Relaxed structures from a DFT study of an O vacancy in a stack of monoclinic HfO2(010) between TiN(001) electrodes with 3.7 more O per nm²

They can include metastable forms and reference structures, such as a clean host or a free molecule. Learned potentials proposed many of the starting structures, and made any amorphous part.

A periodic cell (Hf56N60O119Ti60), relaxed in r2SCAN:
295
Lattice="10.59 0 0 3.6134 10.0883 0 -0.6001 1.0899 30.2853" pbc="T T T"
N 9.393 4.559 0.003
N 5.936 9.698 0.014
N 4.682 1.239 0.077
N 11.154 2.083 0.096
N 7.032 2.897 0.088
N 5.322 5.457 0.139
N 11.818 6.247 0.102
Ti 9.687 6.674 0.071
N 7.667 7.125 0.096
N 3.541 7.979 0.071
N 10.022 8.779 0.11
Ti 8.785 0.384 2.116
N 6.731 0.809 2.104
N 2.617 1.667 2.109
Ti 11.149 2.074 2.136
N 9.094 2.48 2.113
N 4.982 3.331 2.109
N 11.463 4.173 2.106
N 7.354 5.01 2.136
N 3.251 5.864 2.123
N 9.719 6.682 2.135
N 5.608 7.561 2.105
N 12.082 8.373 2.11
N 7.975 9.225 2.129
N 3.863 10.067 2.097
Ti 4.684 1.216 2.158
Ti 7.03 2.913 2.164
Ti 2.929 3.761 2.156
Ti 9.399 4.564 2.157
Ti 5.313 5.445 2.19
Ti 11.787 6.269 2.178
Ti 7.653 7.13 2.191
Ti 3.559 7.974 2.166
Ti 10.017 8.802 2.177
Ti 5.924 9.67 2.153
Ti 4.975 3.326 4.232
Ti 9.711 6.686 4.24
Ti 5.604 7.553 4.226
Ti 12.076 8.386 4.243
N 8.781 0.388 4.255
Ti 6.73 0.804 4.258
N 4.668 1.232 4.262
Ti 2.607 1.661 4.262
N 11.146 2.075 4.265
Ti 9.096 2.479 4.253
N 7.036 2.906 4.265
N 2.924 3.758 4.258
Ti 11.462 4.167 4.269
N 9.403 4.584 4.257
Ti 7.348 4.995 4.293
N 5.294 5.436 4.265
Ti 3.241 5.864 4.271
N 11.771 6.277 4.264
N 7.657 7.115 4.261
N 3.547 7.966 4.259
N 10.026 8.796 4.267
Ti 7.972 9.228 4.289
N 5.914 9.645 4.255
Ti 3.854 10.072 4.259
Ti 5.289 5.431 6.34
Ti 7.642 7.102 6.335
Ti 8.778 0.38 6.386
N 6.72 0.799 6.411
Ti 4.649 1.248 6.367
N 2.603 1.654 6.417
Ti 0.555 2.082 6.405
N 9.091 2.482 6.42
Ti 7.03 2.886 6.369
N 4.973 3.33 6.391
Ti 2.931 3.764 6.356
N 11.461 4.182 6.408
Ti 9.395 4.576 6.356
N 7.341 4.99 6.418
N 3.23 5.872 6.407
Ti 11.764 6.29 6.35
N 9.703 6.685 6.4
N 5.6 7.539 6.381
Ti 3.545 7.978 6.354
N 12.074 8.38 6.409
Ti 10.022 8.789 6.361
N 7.967 9.222 6.413
Ti 5.917 9.632 6.355
N 3.855 10.068 6.409
N 8.774 0.373 8.426
N 2.926 3.779 8.407
N 5.281 5.436 8.439
N 11.732 6.318 8.449
N 7.634 7.093 8.371
N 3.554 7.981 8.423
N 5.913 9.643 8.441
N 4.652 1.225 8.452
Ti 2.576 1.616 8.55
N 7.014 2.862 8.476
Ti 11.497 4.269 8.546
N 9.411 4.568 8.45
N 10.006 8.771 8.482
Ti 7.982 9.255 8.547
Ti 6.739 0.834 8.561
N 0.563 2.102 8.603
Ti 9.143 2.495 8.588
Ti 7.304 4.926 8.559
Ti 3.271 5.946 8.553
Ti 9.644 6.635 8.553
Ti 5.699 7.514 8.634
Ti 3.831 9.986 8.563
Ti 4.882 3.341 8.651
Ti 11.984 8.353 8.665
O 9.264 6.655 10.444
O 5.798 7.581 10.445
O 4.853 3.282 10.459
O 11.786 4.32 10.512
O 7.316 4.552 10.479
O 3.215 6.347 10.455
O 8.162 9.308 10.512
O 3.613 9.864 10.542
O 6.973 0.833 10.569
O 2.367 1.546 10.618
O 9.241 2.263 10.575
O 11.765 8.543 10.601
Hf 0.622 2.495 11.19
Hf 6.492 2.719 11.361
Hf 4.187 8.015 11.447
Hf 9.809 8.372 11.397
Hf 12.42 10.428 11.613
Hf 7.12 10.485 11.883
Hf 2.564 5.201 11.981
Hf 8.1 5.634 11.963
O 5.137 1.474 12.476
O 10.392 1.415 12.686
O 4.146 6.501 12.771
O 9.6 6.792 12.808
O 5.632 9.12 12.762
O 10.986 9.24 12.932
O 7.718 1.674 13.016
O 1.161 3.854 12.954
O 6.538 4.064 12.952
O 9.099 4.265 13.02
O 2.967 9.033 12.965
O 3.769 4.051 13.105
O 8.344 9.132 13.056
O 12.192 6.457 13.204
O 6.871 6.577 13.202
O 2.528 1.408 13.387
Hf 5.242 5.361 13.987
Hf 10.57 5.403 13.999
Hf 4.426 10.4 14.009
Hf 9.714 10.509 13.986
Hf 7.897 3.212 14.432
Hf 7.035 8.195 14.437
Hf 12.316 8.191 14.43
Hf 2.564 3.114 14.492
O 6.178 2.117 15.119
O 0.862 2.02 15.212
O 5.358 7.095 15.172
O 10.688 7.097 15.216
O 9.322 4.52 15.536
O 3.162 9.54 15.506
O 8.478 9.601 15.529
O 11.119 9.595 15.533
O 1.356 4.522 15.57
O 4.033 4.522 15.569
O 6.68 4.544 15.579
O 5.828 9.547 15.55
O 8.789 2.061 15.896
O 2.694 7.09 15.881
O 7.993 7.118 15.875
O 3.525 2.072 15.965
Hf 5.246 3.137 16.61
Hf 10.519 3.121 16.597
Hf 4.394 8.146 16.584
Hf 9.694 8.186 16.578
Hf 2.64 5.378 17.026
Hf 7.938 5.411 17.044
Hf 7.102 10.434 17.033
Hf 12.385 10.44 17.034
O 5.224 1.4 17.715
O 10.477 1.409 17.746
O 9.636 6.468 17.748
O 4.332 6.459 17.757
O 1.187 3.988 18.103
O 6.5 4.008 18.111
O 5.66 9.054 18.081
O 10.958 9.059 18.058
O 3.842 3.997 18.189
O 9.125 4.014 18.195
O 3.011 9.046 18.171
O 8.308 9.052 18.169
O 2.542 1.408 18.546
O 12.267 6.425 18.504
O 6.989 6.461 18.511
O 7.878 1.403 18.571
Hf 5.263 5.388 19.2
Hf 10.544 5.376 19.203
Hf 4.451 10.448 19.174
Hf 9.731 10.448 19.189
Hf 2.547 3.145 19.649
Hf 12.308 8.126 19.581
Hf 7.025 8.187 19.614
Hf 7.835 3.145 19.654
O 6.096 2.103 20.288
O 5.317 7.107 20.329
O 10.575 7.106 20.331
O 0.779 2.052 20.393
O 3.971 4.542 20.685
O 9.282 4.497 20.729
O 11.112 9.53 20.694
O 3.17 9.571 20.68
O 8.457 9.585 20.679
O 1.325 4.514 20.772
O 6.631 4.543 20.779
O 5.806 9.556 20.754
O 3.47 2.085 21.12
O 2.665 7.126 21.086
O 7.954 7.148 21.112
O 8.651 2.104 21.28
Hf 5.188 3.159 21.794
Hf 4.406 8.134 21.803
Hf 9.657 8.213 21.783
Hf 10.469 3.145 21.858
Hf 12.489 10.342 22.057
Hf 2.59 5.404 22.235
Hf 7.056 10.435 22.222
Hf 7.896 5.451 22.255
O 5.208 1.429 22.881
O 4.32 6.448 22.948
O 9.603 6.544 22.969
O 10.259 1.468 23.11
O 10.982 9.394 23.235
O 1.151 4.036 23.302
O 3.806 3.987 23.315
O 6.491 4.016 23.304
O 3.013 9.031 23.293
O 5.631 9.037 23.279
O 8.266 9.05 23.324
O 9.121 4.109 23.424
O 2.433 1.419 23.643
O 1.59 6.553 23.59
O 6.968 6.449 23.748
Hf 5.227 5.378 24.424
Hf 10.576 5.469 24.422
Hf 4.41 10.37 24.412
Hf 9.61 10.449 24.42
Hf 2.552 3.091 24.841
Hf 12.333 8.224 24.84
Hf 7.052 8.171 24.938
Hf 7.854 3.488 24.986
O 6.309 2.118 25.326
O 5.373 7.029 25.628
O 10.655 7.243 25.591
O 0.998 1.846 25.814
O 3.874 4.492 25.786
O 3.188 9.361 25.825
O 8.475 9.591 25.785
O 11.125 9.823 25.816
O 1.276 4.389 25.89
O 5.758 9.544 25.896
O 8.908 2.157 26.043
O 9.296 4.715 25.955
O 2.631 6.84 26.039
O 6.524 4.518 26.055
O 3.59 2.017 26.27
O 8.153 7.153 26.252
Hf 5.165 3.123 26.926
Hf 4.165 7.97 26.887
Hf 9.784 8.517 26.877
Hf 10.506 3.197 27.206
Hf 2.467 5.19 27.489
Hf 5.77 10.899 27.496
Hf 8.135 1.153 27.66
Hf 8.474 5.716 27.704
O -0.437 1.29 28.201
O 6.319 1.989 28.162
O 1.788 2.813 28.194
O 10.991 5.115 28.197
O 8.683 3.62 28.26
O 4.203 4.304 28.287
O 4.997 9.052 28.338
O 11.215 9.391 28.275
O 7.447 10.381 28.345
O 6.689 6.03 28.385
O 3.049 6.925 28.373
O 9.272 7.449 28.455
N 8.178 1.448 30.175
Ti 10.929 5.284 30.228
Ti 6.665 6.123 30.194
Ti 7.445 10.31 30.161
Ti 3.234 11.147 30.241
Ti 6.138 1.916 30.267
Ti 2.001 2.747 30.265
Ti 8.505 3.599 30.267
Ti 4.379 4.391 30.274
N 2.336 4.871 30.271
Ti 2.691 6.995 30.279
Ti 5.043 8.692 30.268
Ti 11.467 9.388 30.261

A periodic cell (Hf56N60O119Ti60, net moment 1 μB), relaxed in r2SCAN:
295
Lattice="10.59 0 0 3.6134 10.0883 0 -0.6001 1.0899 30.2853" pbc="T T T"
N 2.933 3.767 0.032
Ti 9.672 6.612 0.014
N 5.924 9.681 0.045
N 4.675 1.226 0.081
N 11.143 2.076 0.1
N 7.024 2.891 0.086
N 9.384 4.551 0.078
N 11.797 6.223 0.087
N 7.657 7.107 0.097
N 3.53 7.971 0.074
N 10.014 8.761 0.115
N 5.305 5.448 0.16
Ti 8.773 0.37 2.125
N 6.723 0.798 2.104
N 2.607 1.654 2.113
Ti 11.138 2.072 2.143
N 9.085 2.471 2.114
N 4.973 3.32 2.114
N 11.456 4.16 2.113
N 7.341 5 2.142
N 3.238 5.854 2.124
N 9.709 6.668 2.121
N 5.599 7.551 2.108
N 12.07 8.357 2.11
N 7.967 9.212 2.132
N 3.851 10.058 2.099
Ti 4.676 1.205 2.163
Ti 7.023 2.905 2.173
Ti 2.919 3.751 2.166
Ti 9.393 4.558 2.171
Ti 5.298 5.437 2.198
Ti 11.771 6.249 2.18
Ti 7.648 7.115 2.191
Ti 3.545 7.963 2.171
Ti 10.009 8.78 2.176
Ti 5.914 9.656 2.161
Ti 4.968 3.317 4.241
Ti 9.701 6.678 4.248
Ti 5.595 7.545 4.233
Ti 12.067 8.378 4.236
N 8.772 0.38 4.258
Ti 6.722 0.795 4.26
N 4.66 1.223 4.265
Ti 2.598 1.652 4.266
N 11.137 2.066 4.268
Ti 9.088 2.469 4.257
N 7.028 2.898 4.269
N 2.915 3.75 4.262
Ti 11.454 4.157 4.288
N 9.395 4.576 4.265
Ti 7.338 4.989 4.294
N 5.284 5.428 4.271
Ti 3.231 5.856 4.27
N 11.761 6.268 4.266
N 7.648 7.106 4.263
N 3.537 7.958 4.261
N 10.017 8.785 4.268
Ti 7.964 9.218 4.288
N 5.905 9.636 4.259
Ti 3.845 10.065 4.265
Ti 5.281 5.425 6.342
Ti 7.634 7.096 6.336
Ti 8.77 0.371 6.384
N 6.713 0.793 6.414
Ti 4.643 1.239 6.366
N 2.595 1.647 6.423
Ti 0.547 2.077 6.4
N 9.083 2.476 6.426
Ti 7.02 2.88 6.368
N 4.965 3.324 6.396
Ti 2.924 3.759 6.355
N 11.453 4.178 6.416
Ti 9.388 4.572 6.357
N 7.332 4.984 6.423
N 3.222 5.867 6.413
Ti 11.754 6.287 6.35
N 9.695 6.679 6.405
N 5.592 7.533 6.385
Ti 3.536 7.969 6.353
N 12.065 8.374 6.407
Ti 10.015 8.782 6.361
N 7.96 9.215 6.416
Ti 5.908 9.625 6.355
N 3.846 10.061 6.412
N 8.767 0.367 8.425
N 2.919 3.775 8.409
N 5.273 5.432 8.44
N 11.726 6.316 8.447
N 7.628 7.087 8.372
N 3.542 7.977 8.416
N 5.906 9.639 8.443
N 4.645 1.22 8.45
N 7.011 2.858 8.47
Ti 11.493 4.263 8.548
N 9.403 4.563 8.454
N 10 8.768 8.476
Ti 6.737 0.832 8.569
Ti 2.567 1.61 8.556
N 0.557 2.097 8.585
Ti 9.14 2.495 8.601
Ti 7.298 4.922 8.568
Ti 3.263 5.944 8.567
Ti 9.634 6.631 8.56
Ti 5.692 7.508 8.636
Ti 7.973 9.254 8.556
Ti 3.822 9.981 8.567
Ti 4.872 3.336 8.651
Ti 11.976 8.349 8.691
O 9.257 6.657 10.448
O 5.798 7.577 10.443
O 4.843 3.276 10.457
O 11.786 4.328 10.509
O 7.308 4.55 10.479
O 3.216 6.358 10.456
O 8.157 9.314 10.513
O 3.6 9.853 10.539
O 6.974 0.847 10.568
O 2.355 1.549 10.613
O 9.258 2.268 10.574
O 11.745 8.543 10.604
Hf 0.628 2.513 11.222
Hf 6.478 2.723 11.376
Hf 9.792 8.373 11.418
Hf 4.204 8.031 11.47
Hf 12.417 10.435 11.627
Hf 7.117 10.5 11.889
Hf 2.559 5.218 11.986
Hf 8.088 5.635 11.969
O 5.131 1.486 12.486
O 10.378 1.421 12.695
O 4.135 6.514 12.782
O 9.58 6.803 12.817
O 5.628 9.136 12.756
O 10.981 9.254 12.931
O 7.713 1.688 13.01
O 1.156 3.866 12.951
O 6.536 4.081 12.951
O 9.099 4.273 13.017
O 2.962 9.044 12.966
O 3.765 4.066 13.103
O 8.338 9.146 13.054
O 12.179 6.473 13.198
O 6.861 6.593 13.197
O 2.512 1.433 13.368
Hf 5.24 5.373 13.996
Hf 10.565 5.416 14.007
Hf 4.425 10.415 14.021
Hf 9.714 10.519 14
Hf 7.899 3.223 14.439
Hf 7.04 8.201 14.447
Hf 12.317 8.201 14.44
Hf 2.566 3.131 14.501
O 6.185 2.13 15.121
O 0.869 2.034 15.214
O 5.36 7.111 15.174
O 10.687 7.112 15.217
O 9.322 4.533 15.533
O 3.165 9.553 15.506
O 5.832 9.562 15.543
O 8.482 9.611 15.526
O 11.12 9.608 15.535
O 1.358 4.539 15.564
O 4.033 4.535 15.568
O 6.682 4.559 15.573
O 8.8 2.071 15.882
O 2.697 7.105 15.876
O 7.999 7.129 15.872
O 3.533 2.08 15.951
Hf 10.521 3.137 16.603
Hf 5.246 3.153 16.616
Hf 4.396 8.164 16.592
Hf 9.696 8.204 16.589
Hf 2.638 5.403 17.037
Hf 7.938 5.425 17.049
Hf 7.099 10.45 17.041
Hf 12.386 10.458 17.04
O 5.215 1.418 17.72
O 10.474 1.428 17.747
O 9.635 6.486 17.747
O 4.335 6.475 17.755
O 1.196 4.016 18.094
O 6.502 4.03 18.102
O 5.657 9.071 18.078
O 10.959 9.077 18.067
O 3.848 4.016 18.18
O 9.134 4.029 18.177
O 3.011 9.065 18.172
O 8.307 9.065 18.16
O 2.544 1.422 18.535
O 7.864 1.427 18.541
O 6.987 6.482 18.504
O 12.28 6.463 18.507
Hf 5.27 5.408 19.203
Hf 10.56 5.406 19.2
Hf 4.439 10.459 19.19
Hf 9.733 10.462 19.193
Hf 2.558 3.156 19.641
Hf 7.854 3.159 19.646
Hf 7.025 8.202 19.619
Hf 12.315 8.174 19.614
O 6.115 2.114 20.29
O 5.315 7.128 20.333
O 10.594 7.13 20.328
O 0.814 2.078 20.362
O 9.295 4.53 20.701
O 3.987 4.555 20.68
O 3.151 9.605 20.7
O 5.8 9.577 20.747
O 8.451 9.597 20.666
O 11.102 9.573 20.724
O 1.338 4.533 20.763
O 6.642 4.551 20.769
O 3.482 2.104 21.113
O 2.669 7.136 21.087
O 7.966 7.147 21.089
O 8.721 2.113 21.197
Hf 5.206 3.17 21.788
Hf 10.488 3.156 21.825
Hf 4.382 8.175 21.791
Hf 9.661 8.214 21.783
Hf 2.602 5.41 22.233
Hf 7.91 5.455 22.24
Hf 12.41 10.411 22.165
Hf 7.062 10.458 22.211
O 5.206 1.442 22.877
O 4.31 6.478 22.958
O 9.609 6.534 22.968
O 10.351 1.478 23.055
O 10.967 9.214 23.25
O 1.175 4.025 23.297
O 3.82 4.003 23.305
O 6.489 4.041 23.303
O 2.995 9.066 23.309
O 5.623 9.057 23.27
O 8.272 9.077 23.286
O 9.134 4.088 23.37
O 1.612 6.532 23.603
O 2.474 1.415 23.674
O 6.951 6.495 23.676
Hf 5.258 5.412 24.386
Hf 10.587 5.442 24.4
Hf 4.407 10.392 24.407
Hf 9.695 10.475 24.367
Hf 2.593 3.097 24.833
Hf 12.346 8.207 24.84
Hf 7.886 3.341 24.896
Hf 7.06 8.226 24.857
O 6.245 2.126 25.387
O 5.428 7.027 25.626
O 10.703 7.187 25.62
O 8.529 9.574 25.744
O 1.003 1.847 25.823
O 3.966 4.475 25.774
O 3.211 9.348 25.831
O 1.329 4.376 25.891
O 9.346 4.623 25.898
O 5.777 9.544 25.883
O 11.153 9.791 25.851
O 2.706 6.817 26.021
O 8.922 2.11 26.072
O 6.68 4.506 26.102
O 8.164 7.123 26.102
O 3.593 2.031 26.311
Hf 5.202 3.12 26.93
Hf 4.215 7.971 26.876
Hf 9.765 8.444 26.858
Hf 10.506 3.192 27.207
Hf 2.512 5.22 27.443
Hf 8.209 5.644 27.478
Hf 5.823 10.898 27.468
Hf 8.112 1.058 27.614
O 10.089 1.276 28.226
O 6.349 1.973 28.181
O 1.767 2.734 28.233
O 11.119 5.082 28.213
O 8.701 3.702 28.265
O 4.191 4.298 28.3
O 5.014 9.065 28.343
O 11.161 9.322 28.293
O 6.551 6.064 28.385
O 3.067 6.944 28.376
O 9.15 7.311 28.387
O 7.475 10.351 28.355
N 8.165 1.436 30.211
Ti 10.935 5.276 30.161
Ti 6.64 6.119 30.202
Ti 7.453 10.289 30.166
Ti 3.204 11.13 30.226
Ti 6.145 1.915 30.262
Ti 1.987 2.717 30.256
Ti 8.503 3.626 30.254
Ti 4.366 4.37 30.268
Ti 2.693 6.988 30.273
Ti 5.033 8.695 30.259
Ti 11.438 9.365 30.268

A periodic cell (Hf56N60O119Ti60), relaxed in HSE06:
295
Lattice="10.59 0 0 3.6134 10.0883 0 -0.6001 1.0899 30.2853" pbc="T T T"
Ti 2.63 1.675 0.005
Ti 4.979 3.329 0.017
N 2.94 3.801 0.021
N 9.41 4.577 0.04
Ti 3.307 5.928 0.016
Ti 5.657 7.61 0.012
Ti 12.069 8.3 0.021
Ti 3.872 10.054 0.014
Ti 6.715 0.869 0.051
N 4.679 1.267 0.123
Ti 9.104 2.556 0.06
N 7.048 2.918 0.14
N 11.829 6.268 0.128
Ti 9.684 6.702 0.097
N 7.678 7.137 0.122
N 3.546 8.006 0.107
N 5.937 9.718 0.062
N 11.169 2.104 0.17
N 5.335 5.478 0.163
N 10.025 8.798 0.152
Ti 8.789 0.409 2.131
N 6.729 0.832 2.118
N 2.628 1.688 2.114
N 9.105 2.503 2.132
N 4.989 3.354 2.11
N 11.476 4.194 2.112
N 7.362 5.032 2.142
N 3.262 5.883 2.123
N 9.726 6.703 2.138
N 5.619 7.579 2.105
N 12.087 8.389 2.11
N 7.981 9.244 2.138
N 3.875 10.085 2.111
Ti 4.693 1.236 2.198
Ti 11.171 2.097 2.17
Ti 7.016 2.958 2.21
Ti 2.957 3.784 2.203
Ti 9.398 4.585 2.2
Ti 5.327 5.467 2.225
Ti 11.802 6.289 2.209
Ti 7.646 7.143 2.226
Ti 3.585 7.982 2.206
Ti 10.004 8.813 2.214
Ti 5.94 9.684 2.201
Ti 6.755 0.81 4.242
Ti 9.116 2.484 4.245
Ti 4.971 3.338 4.226
Ti 9.736 6.708 4.237
Ti 5.607 7.575 4.219
Ti 12.077 8.412 4.235
N 8.789 0.403 4.271
N 4.676 1.248 4.267
Ti 2.597 1.681 4.282
N 11.15 2.091 4.259
N 7.045 2.921 4.269
N 2.928 3.778 4.268
Ti 11.465 4.179 4.28
N 9.413 4.602 4.262
Ti 7.367 5.007 4.306
N 5.299 5.456 4.265
Ti 3.228 5.882 4.266
N 11.776 6.296 4.266
N 7.666 7.129 4.263
N 3.551 7.984 4.26
N 10.036 8.809 4.264
Ti 7.996 9.248 4.297
N 5.918 9.661 4.261
Ti 3.844 10.1 4.259
Ti 4.642 1.27 6.337
Ti 7.031 2.908 6.33
Ti 2.952 3.789 6.32
Ti 9.387 4.594 6.319
Ti 5.302 5.447 6.304
Ti 11.766 6.301 6.321
Ti 7.64 7.102 6.302
Ti 3.554 7.988 6.314
Ti 10.013 8.8 6.322
Ti 5.938 9.628 6.316
Ti 8.781 0.39 6.371
N 6.728 0.812 6.408
N 2.614 1.667 6.417
Ti 0.572 2.097 6.378
N 9.097 2.495 6.414
N 4.978 3.345 6.388
N 11.471 4.198 6.404
N 7.343 5.001 6.423
N 3.236 5.888 6.405
N 9.705 6.696 6.399
N 5.606 7.551 6.377
N 12.074 8.395 6.4
N 7.971 9.236 6.413
N 3.857 10.08 6.404
N 7.639 7.102 8.341
N 8.78 0.387 8.371
N 4.667 1.231 8.414
N 7.025 2.872 8.431
N 2.932 3.796 8.364
N 9.421 4.569 8.416
N 5.283 5.451 8.412
N 11.734 6.334 8.419
N 3.555 7.991 8.384
N 10.007 8.78 8.445
N 5.909 9.66 8.4
Ti 6.731 0.872 8.534
Ti 2.578 1.61 8.507
Ti 11.514 4.29 8.507
Ti 7.3 4.933 8.531
Ti 3.286 5.968 8.531
Ti 9.634 6.638 8.527
Ti 8.002 9.261 8.512
Ti 3.841 9.969 8.529
N 0.571 2.115 8.582
Ti 9.168 2.522 8.563
Ti 4.878 3.359 8.61
Ti 5.713 7.524 8.595
Ti 11.958 8.352 8.623
O 4.848 3.282 10.408
O 3.211 6.356 10.423
O 9.26 6.653 10.408
O 5.789 7.612 10.395
O 6.987 0.88 10.515
O 9.267 2.262 10.524
O 1.218 4.312 10.471
O 7.314 4.548 10.451
O 8.179 9.315 10.479
O 3.6 9.846 10.492
O 2.38 1.528 10.574
O 11.739 8.564 10.555
Hf 0.641 2.486 11.136
Hf 6.461 2.724 11.351
Hf 4.192 8.016 11.426
Hf 9.805 8.358 11.379
Hf 12.419 10.434 11.574
Hf 8.097 5.622 11.944
Hf 7.119 10.47 11.858
Hf 2.565 5.202 11.956
O 5.133 1.461 12.451
O 10.405 1.4 12.63
O 4.147 6.491 12.737
O 5.628 9.118 12.739
O 9.598 6.777 12.776
O 1.165 3.861 12.925
O 6.536 4.068 12.936
O 2.96 9.033 12.933
O 10.981 9.244 12.898
O 7.712 1.675 12.986
O 9.091 4.267 13.017
O 8.336 9.127 13.035
O 3.763 4.056 13.09
O 12.187 6.451 13.183
O 6.868 6.571 13.181
O 2.521 1.404 13.353
Hf 5.236 5.359 13.975
Hf 10.57 5.393 13.986
Hf 4.421 10.4 13.983
Hf 9.714 10.5 13.97
Hf 7.89 3.203 14.419
Hf 7.032 8.181 14.426
Hf 12.314 8.181 14.408
Hf 2.558 3.104 14.47
O 6.177 2.106 15.101
O 0.856 2.014 15.184
O 5.355 7.088 15.154
O 10.685 7.089 15.194
O 9.318 4.503 15.528
O 3.158 9.523 15.48
O 5.823 9.533 15.532
O 8.474 9.579 15.512
O 11.114 9.58 15.508
O 1.352 4.503 15.555
O 4.028 4.505 15.554
O 6.674 4.526 15.568
O 8.79 2.049 15.876
O 3.521 2.059 15.944
O 2.691 7.08 15.863
O 7.989 7.104 15.863
Hf 5.236 3.121 16.6
Hf 10.513 3.103 16.587
Hf 4.384 8.134 16.572
Hf 9.687 8.167 16.567
Hf 2.635 5.367 17.014
Hf 7.932 5.399 17.038
Hf 7.097 10.424 17.022
Hf 12.377 10.43 17.019
O 5.208 1.386 17.704
O 10.466 1.392 17.733
O 4.319 6.446 17.746
O 9.624 6.452 17.741
O 10.952 9.048 18.033
O 1.176 3.974 18.094
O 6.488 3.998 18.103
O 5.652 9.044 18.069
O 3.831 3.99 18.179
O 9.115 4.007 18.193
O 3.002 9.037 18.152
O 8.299 9.044 18.162
O 2.529 1.393 18.534
O 7.858 1.393 18.547
O 6.975 6.444 18.504
O 12.25 6.403 18.49
Hf 5.255 5.374 19.197
Hf 10.536 5.356 19.201
Hf 4.446 10.431 19.168
Hf 9.727 10.43 19.182
Hf 2.537 3.124 19.646
Hf 12.304 8.103 19.567
Hf 7.017 8.164 19.614
Hf 7.821 3.126 19.651
O 6.094 2.08 20.288
O 5.312 7.089 20.325
O 10.575 7.082 20.328
O 0.776 2.03 20.393
O 11.114 9.505 20.649
O 3.962 4.514 20.68
O 9.273 4.469 20.737
O 3.168 9.538 20.666
O 8.453 9.554 20.679
O 1.315 4.485 20.772
O 6.62 4.515 20.781
O 5.801 9.531 20.752
O 3.461 2.064 21.118
O 2.659 7.103 21.08
O 7.943 7.12 21.115
O 8.654 2.077 21.262
Hf 5.175 3.135 21.799
Hf 4.396 8.111 21.806
Hf 9.648 8.184 21.777
Hf 10.453 3.115 21.864
Hf 12.477 10.312 22.038
Hf 2.579 5.382 22.233
Hf 7.046 10.418 22.23
Hf 7.883 5.427 22.274
O 5.188 1.408 22.881
O 4.302 6.429 22.954
O 9.584 6.516 22.98
O 10.228 1.441 23.119
O 10.95 9.378 23.155
O 1.131 4.008 23.313
O 3.79 3.975 23.322
O 6.473 4.002 23.314
O 2.996 9.011 23.279
O 5.614 9.026 23.285
O 8.249 9.031 23.339
O 9.094 4.078 23.456
O 1.568 6.512 23.591
O 2.414 1.401 23.653
O 6.955 6.432 23.767
Hf 5.219 5.362 24.436
Hf 10.557 5.44 24.442
Hf 4.397 10.346 24.418
Hf 9.603 10.406 24.414
Hf 2.531 3.073 24.849
Hf 12.333 8.172 24.836
Hf 7.838 3.441 25.035
Hf 7.055 8.142 24.974
O 6.3 2.065 25.352
O 10.684 7.152 25.648
O 5.382 7.008 25.657
O 11.104 9.672 25.682
O 0.974 1.831 25.837
O 3.857 4.465 25.798
O 3.194 9.317 25.806
O 8.481 9.566 25.807
O 1.267 4.368 25.916
O 5.747 9.525 25.923
O 6.483 4.474 26.045
O 9.283 4.678 25.999
O 2.66 6.813 26.059
O 8.857 2.151 26.191
O 3.557 2.003 26.286
O 8.179 7.141 26.288
Hf 5.13 3.109 26.936
Hf 4.17 7.968 26.904
Hf 9.821 8.512 26.873
Hf 10.519 3.197 27.24
Hf 2.47 5.196 27.502
Hf 5.747 10.899 27.52
Hf 8.544 5.729 27.763
Hf 8.145 1.31 27.927
O 1.804 2.83 28.236
O 10.983 5.12 28.237
O -0.363 1.319 28.287
O 6.266 2.068 28.252
O 8.704 3.622 28.342
O 4.199 4.32 28.312
O 11.2 9.5 28.285
O 6.747 6.014 28.43
O 3.037 6.932 28.404
O 4.992 9.05 28.373
O 7.419 10.423 28.401
O 9.305 7.485 28.491
N 8.192 1.476 30.195
Ti 6.67 6.142 30.219
Ti 7.443 10.328 30.198
Ti 10.962 5.317 30.273
